Relaxed structures from a DFT study of an N vacancy near the interface of SiO2 on the polar faces of GaN

They can include metastable forms and reference structures, such as a clean host or a free molecule. Learned potentials proposed many of the starting structures, and made any amorphous part.

A periodic cell (Ga158H12N149O146Si66, charge -1), relaxed in HSE06:
531
Lattice="11.0371 11.4701 0 -11.9201 11.4701 0 0.483 -0.349 25.1699" pbc="T T T"
N -9.173 8.866 0.45
N 2.315 8.854 0.443
N -3.014 7.215 0.513
N -3.451 18.691 0.501
N -6.883 11.127 0.618
N 4.604 11.124 0.614
N -2.091 4.196 0.713
N 3.238 5.741 0.73
N 0.129 6.489 0.729
N -6.063 8.025 0.698
N 5.422 8.02 0.701
N -2.528 15.663 0.683
N -5.661 16.362 0.74
N 2.786 17.218 0.718
N -0.316 17.97 0.711
N -0.761 9.569 0.821
N -3.756 10.363 0.844
N 1.458 11.935 0.845
N 0.585 14.945 0.828
N 5.81 16.363 0.752
N -1.202 21.049 0.841
N -1.159 1.2 0.926
N 1.02 3.481 0.867
N 7.729 10.361 0.859
N -10.02 11.946 0.867
N -1.597 12.662 0.885
N -4.729 13.406 0.888
N 6.763 13.406 0.908
N -7.799 14.205 0.979
N 3.679 14.2 0.964
Ga -7.402 9.362 1.232
Ga 4.083 9.357 1.228
Ga -3.461 5.445 1.273
Ga 1.893 7.07 1.276
Ga -1.217 7.744 1.26
Ga -4.275 8.559 1.33
Ga 7.21 8.552 1.339
Ga -10.445 10.105 1.339
Ga 1.037 10.094 1.315
Ga -0.779 16.22 1.335
Ga -3.895 16.916 1.256
Ga 1.442 18.546 1.271
Ga -1.66 19.219 1.264
Ga -0.348 4.75 1.377
Ga 5.014 6.209 1.388
Ga -5.157 11.597 1.392
Ga 6.324 11.593 1.397
Ga -8.192 12.37 1.376
Ga 3.285 12.363 1.355
Ga -2.942 13.903 1.403
Ga 2.332 15.476 1.431
Ga 4.559 17.685 1.378
Ga 0.57 1.717 1.516
Ga -2.496 2.445 1.45
Ga 2.775 4.005 1.454
Ga -2.017 10.896 1.482
Ga 9.462 10.899 1.512
Ga 0.129 13.183 1.482
Ga -6.03 14.677 1.537
Ga 5.444 14.667 1.53
N -1.225 7.782 3.244
N -7.388 9.334 3.228
N 4.098 9.326 3.222
N -3.842 16.971 3.234
N 1.459 18.534 3.248
N -1.67 19.255 3.248
N -0.328 4.734 3.329
N -3.419 5.509 3.259
N -6.492 6.271 3.316
N 5.006 6.261 3.326
N 1.908 7.054 3.254
N -4.289 8.548 3.28
N 7.201 8.536 3.288
N -10.458 10.085 3.3
N 1.027 10.075 3.273
N -5.169 11.603 3.347
N 3.244 12.37 3.328
N -2.969 13.894 3.343
N -0.742 16.209 3.278
N 0.588 1.692 3.432
N -2.523 2.451 3.398
N 2.776 3.99 3.383
N -2.058 10.846 3.401
N 9.423 10.854 3.433
N 6.316 11.599 3.351
N -8.234 12.383 3.35
N 0.148 13.155 3.397
N -6.04 14.688 3.446
N 5.434 14.674 3.439
N 2.339 15.462 3.359
Ga 0.127 6.534 3.908
Ga -2.971 7.275 3.938
Ga -6.066 8.064 3.927
Ga 5.422 8.057 3.933
Ga -9.13 8.826 3.941
Ga 2.355 8.825 3.932
Ga -0.733 9.548 3.94
Ga -2.514 15.697 3.892
Ga 2.772 17.257 3.95
Ga -0.322 18.004 3.902
Ga -1.186 1.182 4.032
Ga 1.008 3.489 4.008
Ga -2.102 4.255 3.969
Ga -5.164 5.011 3.983
Ga 3.233 5.782 3.96
Ga -3.841 10.33 3.969
Ga 7.638 10.317 3.978
Ga -6.932 11.095 3.971
Ga 4.548 11.088 3.962
Ga -10.002 11.864 3.979
Ga 1.475 11.854 3.952
Ga -1.627 12.644 3.997
Ga -4.725 13.388 4.005
Ga 6.752 13.379 4.014
Ga -7.816 14.174 4.027
Ga 3.648 14.161 3.997
Ga 0.569 14.952 3.976
Ga -5.564 16.487 4.015
Ga -3.406 18.719 3.963
Ga -1.18 21.01 3.971
N -2.454 15.642 5.787
N 1.006 3.478 5.937
N -2.11 4.262 5.916
N -5.181 5.019 5.927
N 3.246 5.776 5.899
N 0.13 6.532 5.876
N -2.979 7.291 5.898
N -6.06 8.066 5.897
N 5.426 8.063 5.896
N -9.131 8.836 5.9
N 2.353 8.835 5.888
N -0.73 9.557 5.889
N -3.849 10.337 5.921
N 7.632 10.321 5.926
N -6.935 11.106 5.931
N 4.548 11.098 5.921
N -10.017 11.87 5.928
N 1.463 11.851 5.899
N -1.619 12.613 5.934
N -4.748 13.406 5.937
N 6.735 13.393 5.946
N 3.647 14.172 5.942
N 0.588 14.928 5.899
N 2.778 17.254 5.894
N -0.322 18.009 5.87
N -3.417 18.712 5.922
N -1.182 21.019 5.928
N -1.191 1.178 5.974
N -7.813 14.195 5.977
N -5.541 16.506 5.963
Ga -0.33 4.745 6.532
Ga 1.915 7.046 6.506
Ga -1.21 7.798 6.532
Ga -2.063 10.82 6.533
Ga 9.403 10.83 6.539
Ga 3.211 12.373 6.545
Ga 0.158 13.143 6.533
Ga -2.959 13.91 6.488
Ga 8.496 13.937 6.535
Ga 2.321 15.475 6.542
Ga -0.74 16.2 6.492
Ga 1.443 18.518 6.519
Ga 0.597 1.688 6.569
Ga 2.763 4.014 6.567
Ga -3.432 5.526 6.59
Ga 5.015 6.279 6.585
Ga 7.194 8.531 6.576
Ga -4.298 8.564 6.567
Ga -7.373 9.328 6.577
Ga 4.114 9.319 6.573
Ga 1.015 10.087 6.561
Ga -5.164 11.626 6.568
Ga 6.315 11.602 6.569
Ga -8.257 12.395 6.566
Ga -6.021 14.744 6.599
Ga 5.419 14.698 6.552
Ga 4.531 17.758 6.573
Ga -1.682 19.242 6.588
Ga 0.572 21.564 6.569
Ga -3.705 16.87 6.689
N 1.899 7.066 8.43
N -2.993 13.911 8.408
N -0.733 16.197 8.431
N 0.6 1.689 8.523
N 2.715 4.033 8.505
N -0.348 4.731 8.473
N 4.925 6.325 8.531
N -1.237 7.81 8.484
N -4.304 8.58 8.531
N 7.148 8.603 8.53
N 4.095 9.35 8.546
N 0.998 10.104 8.533
N -2.057 10.817 8.479
N 9.406 10.845 8.483
N 6.31 11.634 8.523
N -5.167 11.653 8.522
N -8.266 12.426 8.515
N 3.192 12.392 8.493
N 0.163 13.135 8.481
N 8.468 13.949 8.46
N 5.397 14.72 8.496
N 2.284 15.497 8.474
N 4.52 17.764 8.536
N 1.435 18.532 8.455
N 0.557 21.583 8.536
N -3.465 5.531 8.552
N -7.373 9.339 8.552
N -6.015 14.845 8.552
N -1.778 19.23 8.56
Ga -2.612 15.786 8.868
Ga 0.139 6.539 8.996
Ga -1.656 12.66 8.98
Ga 9.817 12.67 9.003
Ga 3.601 14.217 9.047
Ga -0.343 17.991 9.034
Ga -2.121 4.244 9.123
Ga 2.311 8.814 9.133
Ga -6.939 11.164 9.12
Ga 4.533 11.157 9.118
Ga 6.712 13.44 9.125
Ga -4.749 13.484 9.123
Ga -7.823 14.272 9.076
Ga 0.534 14.926 9.139
Ga 1.864 20.283 9.141
Ga -1.215 21.035 9.143
Ga 0.975 3.481 9.182
Ga 3.191 5.8 9.182
Ga -2.989 7.306 9.191
Ga -6.04 8.046 9.203
Ga 5.421 8.061 9.206
Ga -0.747 9.558 9.191
Ga -3.821 10.373 9.152
Ga 7.654 10.355 9.166
Ga -10.01 11.894 9.217
Ga 1.456 11.876 9.202
Ga 5.801 16.477 9.235
Ga 2.738 17.259 9.177
Ga -3.7 18.608 9.295
Ga -5.591 16.698 9.377
N 0.198 6.547 10.862
N -1.705 12.675 10.854
N 9.776 12.709 10.878
N 3.526 14.254 10.928
N -2.631 15.74 10.87
N -0.316 18.021 10.944
N -7.935 14.262 10.956
N -2.145 4.242 11.059
N 3.206 5.799 11.11
N 2.346 8.826 11.081
N -3.758 10.39 11.099
N 7.717 10.405 11.12
N -6.961 11.17 11.099
N 4.516 11.179 11.102
N -4.808 13.455 11.076
N 6.664 13.46 11.074
N 0.444 14.891 11.115
N 2.727 17.26 11.103
N 1.9 20.289 11.086
N 0.885 3.463 11.203
N -2.996 7.294 11.169
N -6.025 8.067 11.225
N 5.452 8.087 11.241
N -0.711 9.506 11.228
N -1.129 21.075 11.169
N -9.996 11.915 11.276
N 1.473 11.887 11.258
N 5.743 16.454 11.251
N -3.436 18.805 11.306
N -5.744 16.452 11.396
Ga -1.634 19.257 11.444
Ga -7.379 9.362 11.455
Ga 4.097 9.371 11.464
Ga -0.395 4.871 11.595
Ga -1.959 10.937 11.645
Ga 9.509 10.97 11.649
Ga -0.021 13.063 11.646
Ga -3.003 13.953 11.589
Ga -0.872 16.255 11.562
Ga 0.427 1.611 11.672
Ga -1.156 7.623 11.653
Ga -5.134 11.66 11.678
Ga 6.333 11.666 11.697
Ga -8.176 12.549 11.726
Ga 3.279 12.544 11.712
Ga 8.459 13.925 11.653
Ga 5.247 14.615 11.711
Ga 2.709 4.029 11.787
Ga -3.488 5.477 11.765
Ga 1.87 7.029 11.777
Ga -6.207 14.62 11.755
Ga 2.22 15.477 11.761
Ga -3.9 16.938 11.777
Ga 1.39 18.489 11.81
Ga -4.235 8.646 11.868
Ga 7.223 8.671 11.928
Ga -10.386 10.079 11.903
Ga 1.067 10.057 11.909
Ga 4.883 6.302 12.004
Ga 4.422 17.754 11.957
O -0.877 6.072 13.049
O -0.946 11.806 13.136
O 10.485 11.811 13.161
O -7.061 13.514 13.211
O 4.391 13.55 13.194
H 2.7 3.956 13.318
H 1.65 6.97 13.292
H 2.221 15.383 13.288
O -0.918 16.758 13.303
H 1.205 18.483 13.324
O -5.296 11.345 13.421
O 6.188 11.403 13.449
O -2.87 13.547 13.371
O 8.502 13.505 13.416
O -3.559 16.616 13.507
O -3.308 5.304 13.554
O -4.101 8.975 13.659
O 7.319 9.014 13.71
O -10.002 9.795 13.65
O 1.45 9.766 13.653
O 4.761 6.442 13.822
O 4.289 17.831 13.787
Si -1.892 5.595 14.236
Si -2.065 12.429 14.201
Si 9.37 12.429 14.232
Si -2.173 16.785 14.287
Si -4.414 10.401 14.367
Si 7.033 10.44 14.412
O -2.99 11.17 14.668
O 8.471 11.177 14.748
Si -6.965 13.883 14.812
Si 4.442 13.919 14.797
Si -9.103 9.491 14.937
O -5.815 15.042 14.895
O 5.548 15.124 14.883
O 2.682 19.531 14.938
O -1.325 4.28 14.96
O 3.102 8.087 14.983
Si 2.34 9.507 14.952
O -7.916 10.606 14.956
O 3.51 10.644 14.955
Si 3.432 18.114 15.126
Si 3.906 6.699 15.159
O -2.218 18.18 15.166
O -1.902 6.837 15.276
O -8.406 14.408 15.319
O 2.98 14.391 15.298
O 2.3 16.948 15.328
O -0.884 1.703 15.433
O 2.806 5.501 15.353
O -2.021 15.62 15.379
O -1.307 13.075 15.471
O 0.982 3.516 15.698
O -5.354 10.274 15.697
O 6.07 10.317 15.723
O 4.897 12.701 15.743
O -6.537 12.656 15.756
O 0.457 14.97 15.8
Si -0.586 3.221 15.922
Si 2.496 4.029 15.936
Si 1.979 15.489 15.945
O -4.151 5.837 16.032
Si -6.742 11.065 15.976
Si 4.681 11.11 15.976
O -4.49 17.222 16.001
Si -1.076 14.556 16.096
Si -5.108 15.716 16.193
Si 6.302 15.777 16.161
O 1.474 9.614 16.298
O 1.087 21.058 16.294
Si -2.997 6.93 16.446
Si -3.303 18.309 16.352
O -6.741 6.728 16.543
O 4.788 6.799 16.556
O 8.277 8.422 16.59
O -3.328 8.502 16.701
O 7.447 14.763 16.664
O -4.076 14.659 16.843
O -1.024 9.85 16.878
O -1.411 21.328 16.856
O -6.304 15.909 17.276
O 5.181 15.882 17.328
O -1.15 3.338 17.453
O 2.645 4.086 17.52
Si -2.491 9.628 17.527
Si 0.455 9.588 17.517
Si 9.03 9.575 17.455
O -7.239 10.771 17.487
O 4.172 10.813 17.481
O 2.214 15.566 17.52
Si 0.059 21.058 17.506
O 8.085 10.878 17.645
O -3.388 10.957 17.75
O -1.585 14.548 17.653
Si 5.29 5.923 17.844
O -2.756 17.852 17.813
O -2.389 6.426 17.857
Si 4.809 17.372 17.865
Si -2.683 3.171 18.009
Si -3.139 14.575 18.168
O 0.522 8.156 18.299
O 0.107 19.635 18.301
O -10.563 10.79 18.527
O 0.861 10.785 18.547
O -4.891 6.4 18.693
O 6.637 6.404 18.651
O 8.107 13.232 18.739
Si 2.77 4.844 18.918
O 4.092 5.788 18.922
Si 7.55 11.729 18.931
Si 2.297 16.312 18.927
O 3.617 17.259 18.945
O 9.375 9.149 18.987
O -2.11 9.164 19.036
Si -7.078 11.246 19.024
Si 4.411 11.276 19.012
O -3.454 13.243 19.006
Si -3.75 17.413 19.022
O -3.148 4.312 19.073
Si -3.36 5.924 19.055
Si -3.954 11.72 19.082
O 5.962 11.698 19.103
O -3.542 15.809 19.146
O 1.48 5.785 19.181
O -5.537 11.645 19.216
O 1.004 17.248 19.185
O -7.945 12.598 19.267
O 3.545 12.619 19.294
Si 0.992 7.273 19.579
Si 0.546 18.746 19.586
O 2.898 3.63 19.957
O -7.512 10.014 20.003
O 4.003 10.036 19.998
O 2.428 15.102 19.969
Si -10.74 11.307 20.057
Si 0.727 11.307 20.079
O 2.263 8.019 20.236
O 1.652 1.365 20.305
Si 9.42 10.081 20.319
O 8.133 11.047 20.286
O 1.199 12.838 20.308
Si -8.794 13.543 20.284
Si 2.671 13.549 20.301
O 1.823 19.46 20.264
O -2.873 6.567 20.447
Si -2.051 10.058 20.391
O -3.362 10.989 20.408
O 10.669 11.095 20.44
O -3.308 18.103 20.405
O -0.809 11.082 20.51
O -0.245 7.081 20.632
O -0.692 18.594 20.638
Si 2.857 9.35 20.934
Si -8.645 9.336 20.95
O -9.856 10.401 21.053
O 1.656 10.422 21.051
Si -1.703 7.309 21.288
Si -2.157 18.832 21.272
O -1.97 8.893 21.486
O -2.441 20.418 21.453
O -7.949 13.642 21.653
O 3.515 13.652 21.672
O 4.931 11.516 22.345
O -6.577 11.504 22.36
O -8.242 8.923 22.473
O 3.249 8.91 22.453
O -1.828 6.724 22.818
Si -7.086 12.948 22.809
Si 4.399 12.948 22.806
O -2.282 18.23 22.796
O -5.739 8.962 23.421
O 5.726 8.963 23.43
O 4.941 4.495 23.502
O 1.148 7.636 23.522
O 4.494 15.968 23.503
O -0.856 16.092 23.532
O 0.684 19.137 23.526
O -1.681 2.237 23.632
O -0.407 4.596 23.557
O 2.349 5.036 23.58
O -5.876 13.718 23.566
O -2.099 13.713 23.596
O 5.601 13.726 23.57
O -3.548 15.877 23.625
O 1.901 16.532 23.559
O -3.105 4.413 23.65
O -4.499 6.567 23.667
O 6.981 6.575 23.661
O 0.697 12.634 23.723
O 1.128 1.192 23.762
O 4.281 6.92 23.822
O -3.146 8.633 23.832
Si 2.317 8.686 23.783
O 8.323 8.65 23.827
Ga -5.874 10.7 23.797
O -1.57 10.652 23.821
Ga 5.615 10.705 23.793
O -4.129 11.22 23.814
O 7.359 11.228 23.828
O 3.842 18.396 23.816
Si 1.856 20.181 23.798
Ga 0.786 5.89 23.943
Si -2.943 7.048 23.944
O -9.808 10.216 23.888
O 1.68 10.188 23.875
O 9.92 10.658 23.85
Ga 0.336 17.384 23.925
Si -3.387 18.537 23.934
O -8.221 12.53 23.958
O 3.272 12.499 23.951
Si -2.114 15.249 24.032
Ga -5.305 15.477 23.964
Ga 6.169 15.485 23.972
Ga -0.615 0.897 24.124
Si -1.676 3.773 24.061
Si 3.796 5.387 24.105
Si -5.734 7.565 24.101
Si 5.744 7.563 24.105
Ga -1.051 12.359 24.084
Si 3.347 16.868 24.094
Si -3.031 10.166 24.248
Si 8.456 10.174 24.263
Si 1.89 11.737 24.259
Si -9.594 11.761 24.281
H 1.514 3.075 25.016
H -0.331 9.335 24.975
H -4.299 13.021 25.036
H 1.087 14.537 24.977
H -0.774 20.825 24.997
H 7.222 13.021 25.054
H -7.24 13.87 25.135
H 4.246 13.867 25.121
